Relaxed crystal structures

HfNF (P21/c), relaxed in r2SCAN:
{"group": "P2_1/c", "cell": {"a": 5.306, "b": 5.284, "c": 5.362, "beta": 100.08}, "sites": [["Hf", "4e", 0.1785, 0.021, 0.2849], ["N", "4e", 0.0388, 0.747, 0.5088], ["F", "4e", 0.4512, 0.1666, 0.6616]]}

TlHfF5 (P21/c), relaxed in r2SCAN:
{"group": "P2_1/c", "cell": {"a": 7.416, "b": 7.875, "c": 7.877, "beta": 116.02}, "sites": [["Tl", "4e", 0.069, 0.0308, 0.2985], ["Hf", "4e", 0.4901, 0.6626, 0.6601], ["F", "4e", 0.1991, 0.7066, 0.5898], ["F", "4e", 0.2207, 0.2115, 0.6643], ["F", "4e", 0.325, 0.008, 0.9317], ["F", "4e", 0.4827, 0.7099, 0.9303], ["F", "4e", 0.4921, 0.565, 0.2069]]}

DyHfF7 (P21), relaxed in r2SCAN:
{"group": "P2_1", "cell": {"a": 6.028, "b": 5.719, "c": 8.185, "beta": 102.89}, "sites": [["Dy", "2a", 0.1533, 0, 0.1867], ["Hf", "2a", 0.3146, 0.9913, 0.7256], ["F", "2a", 0.0423, 0.3002, 0.0209], ["F", "2a", 0.0623, 0.2229, 0.7098], ["F", "2a", 0.1059, 0.715, 0.7113], ["F", "2a", 0.2627, 0.9987, 0.4765], ["F", "2a", 0.3629, 0.9907, 0.975], ["F", "2a", 0.4373, 0.2563, 0.2666], ["F", "2a", 0.439, 0.7335, 0.2557]]}

YHfF7 (P21), relaxed in r2SCAN:
{"group": "P2_1", "cell": {"a": 6.032, "b": 5.731, "c": 8.194, "beta": 102.97}, "sites": [["Y", "2a", 0.1535, 0, 0.1871], ["Hf", "2a", 0.3149, 0.9916, 0.7257], ["F", "2a", 0.0416, 0.2989, 0.0201], ["F", "2a", 0.0647, 0.225, 0.7093], ["F", "2a", 0.104, 0.7178, 0.7102], ["F", "2a", 0.2643, 0.9985, 0.4768], ["F", "2a", 0.3631, 0.9902, 0.9747], ["F", "2a", 0.4385, 0.2552, 0.2664], ["F", "2a", 0.4372, 0.7314, 0.2553]]}
